Relaxed structures: P63/mmc Be(10-10) on Pnnm Zr2Se(100)

7 cells of Be(10-10) on 1 of Zr2Se(100), with [0001] along [001]; the film is strained by +1.2% and −0.1% in the plane and +0.0% along its normal. The learned potential PET-MAD placed the film on the substrate, for up to three pairs of terminations. DFT then relaxed up to 6 Å on each side of the interface, with the rest of the substrate held and the rest of the film rigid, and the same atoms of each slab alone.

The interface (84 Be, 12 Se and 24 Zr atoms), relaxed in r2SCAN+rVV10:
120
Lattice="3.618 0 0 0 15.8186 0 0 0 38.4" pbc="T T F"
Se 1.808 9.112 7.176
Se 1.808 5.479 7.976
Zr 3.617 10.943 8.047
Zr 3.617 7.495 8.532
Zr 3.613 14.637 8.964
Zr 1.808 1.27 9.321
Se 1.807 12.534 9.323
Zr 3.617 4 9.408
Zr 1.808 9.63 9.998
Zr 1.806 6.149 10.754
Se 1.808 3.28 11.319
Zr 3.614 11.91 11.366
Zr 1.809 14.559 11.4
Zr 0.001 1.218 11.846
Zr 3.614 8.29 12.233
Se 1.806 10.316 12.677
Zr 0 4.69 12.883
Se 0 14.555 13.457
Se 1.809 6.645 13.559
Zr 1.809 12.599 14.133
Se 0 2.431 14.225
Zr 1.809 0.42 14.597
Zr 1.808 9.214 15.27
Zr 1.809 4.011 15.626
Zr 0 6.646 15.805
Se 3.617 11.266 15.818
Zr 0 14.096 16.201
Zr 0 1.703 16.794
Se 0 4.429 17.694
Zr 3.617 8.793 18.169
Se 3.617 13.066 18.586
Zr 1.808 6.248 18.918
Se 3.617 0.909 19.158
Zr 1.808 3.041 19.333
Zr 1.808 11.19 19.445
Zr 1.808 14.77 19.645
Be 1.808 8.575 20.355
Be 3.617 7.322 20.714
Be 3.617 9.73 20.88
Be 3.617 5.026 20.964
Be 3.617 0.436 21.399
Be 3.617 2.813 21.359
Be 3.617 11.806 21.418
Be 3.617 14.092 21.509
Be 1.808 6.449 21.706
Be 1.808 3.985 21.826
Be 1.808 12.934 21.838
Be 1.808 1.675 21.908
Be 1.808 10.504 21.943
Be 1.808 15.205 22.109
Be 3.617 8.429 22.912
Be 3.617 6.235 23.034
Be 3.617 1.668 23.225
Be 3.617 3.998 23.171
Be 3.617 10.595 23.241
Be 3.617 12.915 23.289
Be 3.617 15.208 23.404
Be 1.808 2.855 23.834
Be 1.808 5.125 23.773
Be 1.808 7.313 23.835
Be 1.808 11.754 23.816
Be 1.808 0.563 23.9
Be 1.808 9.515 23.899
Be 1.808 14.046 23.892
Be 3.617 5.084 25.098
Be 3.617 7.331 25.102
Be 3.617 0.561 25.199
Be 3.617 2.82 25.174
Be 3.617 9.545 25.161
Be 3.617 11.802 25.178
Be 3.617 14.063 25.221
Be 1.808 1.663 25.811
Be 1.808 3.922 25.811
Be 1.808 6.182 25.811
Be 1.808 8.442 25.811
Be 1.808 10.702 25.811
Be 1.808 12.962 25.811
Be 1.808 15.222 25.811
Be 3.617 1.663 27.116
Be 3.617 3.922 27.116
Be 3.617 6.182 27.116
Be 3.617 8.442 27.116
Be 3.617 10.702 27.116
Be 3.617 12.962 27.116
Be 3.617 15.222 27.116
Be 1.808 0.534 27.732
Be 1.808 2.793 27.732
Be 1.808 5.053 27.732
Be 1.808 7.313 27.732
Be 1.808 9.573 27.732
Be 1.808 11.833 27.732
Be 1.808 14.093 27.732
Be 0 0.533 29.065
Be 0 2.793 29.065
Be 0 5.053 29.065
Be 0 7.313 29.065
Be 0 9.572 29.065
Be 0 11.832 29.065
Be 0 14.092 29.065
Be 1.809 1.662 29.658
Be 1.809 3.921 29.658
Be 1.809 6.181 29.658
Be 1.809 8.441 29.658
Be 1.809 10.701 29.658
Be 1.809 12.961 29.658
Be 1.809 15.22 29.658
Be 0 1.661 31.023
Be 0 3.921 31.023
Be 0 6.18 31.023
Be 0 8.44 31.023
Be 0 10.7 31.023
Be 0 12.96 31.023
Be 0 15.22 31.023
Be 1.808 0.53 31.556
Be 1.808 2.79 31.556
Be 1.808 5.05 31.556
Be 1.808 7.31 31.556
Be 1.808 9.569 31.556
Be 1.808 11.829 31.556
Be 1.808 14.089 31.556

The slab of Pnnm Zr2Se(100) alone (12 Se and 24 Zr atoms), relaxed in r2SCAN+rVV10:
36
Lattice="3.618 0 0 0 15.8186 0 0 0 25.92" pbc="T T F"
Se 1.808 9.112 6.632
Se 1.808 5.479 7.432
Zr 3.617 10.943 7.503
Zr 3.617 7.495 7.988
Zr 3.613 14.637 8.42
Zr 1.808 1.27 8.777
Se 1.807 12.534 8.779
Zr 3.617 4 8.864
Zr 1.808 9.63 9.454
Zr 1.806 6.149 10.21
Se 1.808 3.28 10.775
Zr 3.614 11.91 10.822
Zr 1.809 14.559 10.856
Zr 0.001 1.218 11.302
Zr 3.614 8.29 11.689
Se 1.806 10.316 12.133
Zr 0 4.69 12.339
Se 0 14.555 12.913
Se 1.809 6.645 13.015
Zr 1.809 12.599 13.589
Se 0 2.396 13.775
Zr 1.809 0.381 14.231
Zr 1.808 9.137 14.657
Zr 1.809 4.025 15.074
Zr 0 6.666 15.06
Se 0 11.198 15.151
Zr 0 14.072 15.714
Zr 0 1.744 16.46
Se 0 4.673 17.093
Zr 1.809 11.907 17.091
Zr 0 9.255 17.269
Zr 1.809 6.808 17.505
Zr 1.809 15.434 17.915
Zr 1.809 3.086 18.392
Se 0 13.421 18.52
Se 0 1.242 19.29

The strained slab of P63/mmc Be(10-10) alone (84 Be atoms), relaxed in r2SCAN+rVV10:
84
Lattice="3.618 0 0 0 15.8186 0 0 0 24" pbc="T T F"
Be 3.612 0.983 6.92
Be 3.612 3.243 6.92
Be 3.612 5.503 6.92
Be 3.612 7.763 6.92
Be 3.612 10.023 6.92
Be 3.612 12.283 6.92
Be 3.612 14.542 6.92
Be 1.803 2.113 7.418
Be 1.803 4.373 7.418
Be 1.803 6.633 7.418
Be 1.803 8.893 7.418
Be 1.803 11.152 7.418
Be 1.804 13.412 7.418
Be 1.804 15.672 7.418
Be 3.612 2.112 8.813
Be 3.612 4.372 8.813
Be 3.612 6.632 8.813
Be 3.612 8.892 8.813
Be 3.612 11.152 8.813
Be 3.613 13.412 8.813
Be 3.613 15.671 8.813
Be 1.804 0.982 9.37
Be 1.804 3.242 9.37
Be 1.803 5.502 9.37
Be 1.803 7.761 9.37
Be 1.804 10.021 9.37
Be 1.804 12.281 9.37
Be 1.804 14.541 9.37
Be 3.612 0.982 10.729
Be 3.612 3.242 10.729
Be 3.612 5.501 10.729
Be 3.612 7.761 10.729
Be 3.612 10.021 10.729
Be 3.612 12.281 10.729
Be 3.612 14.541 10.729
Be 1.803 2.111 11.347
Be 1.803 4.371 11.347
Be 1.803 6.63 11.347
Be 1.803 8.89 11.347
Be 1.803 11.15 11.347
Be 1.803 13.41 11.347
Be 1.803 15.67 11.347
Be 3.612 2.111 12.652
Be 3.612 4.371 12.652
Be 3.612 6.63 12.652
Be 3.612 8.89 12.652
Be 3.612 11.15 12.652
Be 3.612 13.41 12.652
Be 3.612 15.67 12.652
Be 1.803 0.982 13.268
Be 1.803 3.242 13.268
Be 1.803 5.501 13.268
Be 1.803 7.761 13.268
Be 1.803 10.021 13.268
Be 1.803 12.281 13.268
Be 1.803 14.541 13.268
Be 3.613 0.982 14.601
Be 3.613 3.241 14.601
Be 3.613 5.501 14.601
Be 3.613 7.761 14.601
Be 3.613 10.021 14.601
Be 3.613 12.28 14.601
Be 3.613 14.54 14.601
Be 1.804 2.11 15.194
Be 1.804 4.37 15.194
Be 1.804 6.629 15.194
Be 1.804 8.889 15.194
Be 1.804 11.149 15.194
Be 1.804 13.409 15.194
Be 1.804 15.669 15.194
Be 3.613 2.109 16.559
Be 3.613 4.369 16.559
Be 3.613 6.628 16.559
Be 3.613 8.888 16.559
Be 3.613 11.148 16.559
Be 3.613 13.408 16.559
Be 3.613 15.668 16.559
Be 1.803 0.979 17.092
Be 1.803 3.238 17.092
Be 1.803 5.498 17.092
Be 1.803 7.758 17.092
Be 1.803 10.018 17.092
Be 1.803 12.277 17.092
Be 1.803 14.537 17.092
